Relaxed surfaces of LaNiBi (F-43m)

Miller indices refer to the conventional cell with roughly a = 6.7 Å. A slab's termination, or an adsorbate's site, needn't be the most stable one. Unless it was free, the lattice is the bulk crystal's, which may come from another functional.

A (100) slab (10 Bi, 10 La and 10 Ni atoms), relaxed in r2SCAN:
30
Lattice="6.7044 0 0 0 6.7044 0 0 0 32.401" pbc="T T F"
Ni 1.676 5.028 8.674
Bi 3.389 0.036 9.511
La 6.682 0.022 9.505
La 3.375 3.33 9.505
Bi 6.668 3.316 9.511
Ni 1.676 1.676 11.186
Ni 5.028 5.028 11.187
Bi 6.695 0.01 12.839
Bi 3.362 3.342 12.839
La 0.013 3.365 12.857
La 3.339 6.692 12.857
Ni 5.028 1.676 14.516
Ni 1.676 5.028 14.531
La 0 0 16.2
Bi 3.355 0 16.2
La 3.352 3.352 16.2
Bi 6.702 3.352 16.2
Ni 1.676 1.676 17.87
Ni 5.028 5.028 17.885
La 3.339 0.013 19.544
La 0.013 3.339 19.544
Bi 3.362 3.362 19.562
Bi 6.695 6.695 19.562
Ni 5.028 1.676 21.214
Ni 1.676 5.028 21.215
La 3.375 3.375 22.896
Bi 6.668 3.389 22.89
Bi 3.389 6.668 22.89
La 6.682 6.682 22.896
Ni 1.676 1.676 23.727

A (100) slab (5 Bi, 5 La and 5 Ni atoms), relaxed in r2SCAN with the first 6 atoms held:
15
Lattice="4.7407 0 0 0 4.7407 0 0 0 30.7249" pbc="T T F"
La 0 0 12.848
Bi 2.37 2.37 12.848
Ni 0 2.37 14.524
Bi 0 0 16.2
La 2.37 2.37 16.2
Ni 2.37 0 17.877
Ni 0 2.37 8.497
Bi 0 0 9.505
La 2.37 2.37 9.503
Ni 2.37 0 11.213
La 0 0 19.543
Bi 2.37 2.37 19.556
Ni 0 2.37 21.231
Bi 0 0 22.879
La 2.37 2.37 22.87

A (110) slab (7 Bi, 7 La and 7 Ni atoms), relaxed in r2SCAN:
21
Lattice="4.7407 0 0 0 6.7044 0 0 0 29.8622" pbc="T T F"
Bi 0 3.352 7.699
La 0 0.024 7.839
Ni 2.37 1.788 8.165
Ni 0 5.196 9.958
La 2.37 3.336 10.154
Bi 2.37 6.68 10.175
Ni 2.37 1.595 12.594
Bi 0 3.301 12.567
La 0 6.662 12.555
La 2.37 3.28 14.931
Ni 0 5.006 14.931
Bi 2.37 6.632 14.931
Ni 2.37 1.595 17.269
Bi 0 3.301 17.295
La 0 6.662 17.307
La 2.37 3.336 19.708
Bi 2.37 6.68 19.687
Ni 0 5.196 19.904
Ni 2.37 1.788 21.697
La 0 0.024 22.023
Bi 0 3.352 22.163

A (210) slab (10 Bi, 10 La and 10 Ni atoms), relaxed in r2SCAN with the first 12 atoms held:
30
Lattice="6.7044 0 0 -3.3522 7.4957 0 0 0 29.8819" pbc="T T F"
Ni -1.676 3.748 12.317
La 0 1.499 13.067
Bi 3.352 1.499 13.067
Ni 1.676 6.746 13.817
Bi 0 4.497 14.566
La 3.352 4.497 14.566
Ni 1.676 2.249 15.316
Bi 0 0 16.065
La 3.352 0 16.065
Ni -1.676 5.247 16.815
La 0 2.998 17.564
Bi 3.352 2.998 17.564
Ni 5.123 1.686 8.494
Bi -0.008 7.294 8.458
La -3.295 7.437 8.605
Ni 1.59 5.311 9.692
Bi 0.066 3.012 10.023
La 3.365 2.948 10.068
Ni 1.651 0.751 10.784
La 0.052 5.991 11.56
Bi 3.416 5.981 11.591
Ni 4.928 0.817 18.409
Bi 0.021 6.035 19.053
La 3.356 6.011 19.064
Ni 1.555 3.776 19.901
Bi 0.044 1.48 20.613
La 3.383 1.59 20.614
Ni -1.786 6.633 20.96
La -0.101 4.443 21.938
Bi 3.235 4.633 22.093

A (310) slab (10 Bi, 10 La and 10 Ni atoms), relaxed in r2SCAN with the first 9 atoms held:
30
Lattice="6.7044 0 0 0 10.6006 0 0 0 26.2406" pbc="T T F"
Ni 1.676 1.06 12.06
La 0 6.36 12.06
Bi 3.352 6.36 12.06
Ni 5.028 4.24 13.12
Bi 0 9.541 13.12
La 3.352 9.541 13.12
La 0 2.12 14.18
Bi 3.352 2.12 14.18
Ni 1.676 7.42 14.18
Bi 3.247 4.162 7.821
La 6.601 4.324 7.943
Bi 0.018 7.412 8.893
La 3.376 7.371 8.892
Ni 4.965 2.294 9.207
Ni 1.602 5.274 9.887
La 0.094 10.561 9.933
Bi 3.455 10.59 9.885
Bi 0.052 3.169 11.023
La 3.387 3.163 10.996
Ni 5.017 8.481 10.957
La 3.357 5.323 15.231
Ni 4.915 0.08 15.324
Bi 0.057 5.282 15.265
Ni 1.549 3.06 15.955
Bi 3.342 8.555 16.334
La 6.693 8.563 16.319
Ni 5.068 6.643 16.679
La 3.361 1.169 17.355
Bi 6.644 1.328 17.459
Ni 1.686 10.036 17.69
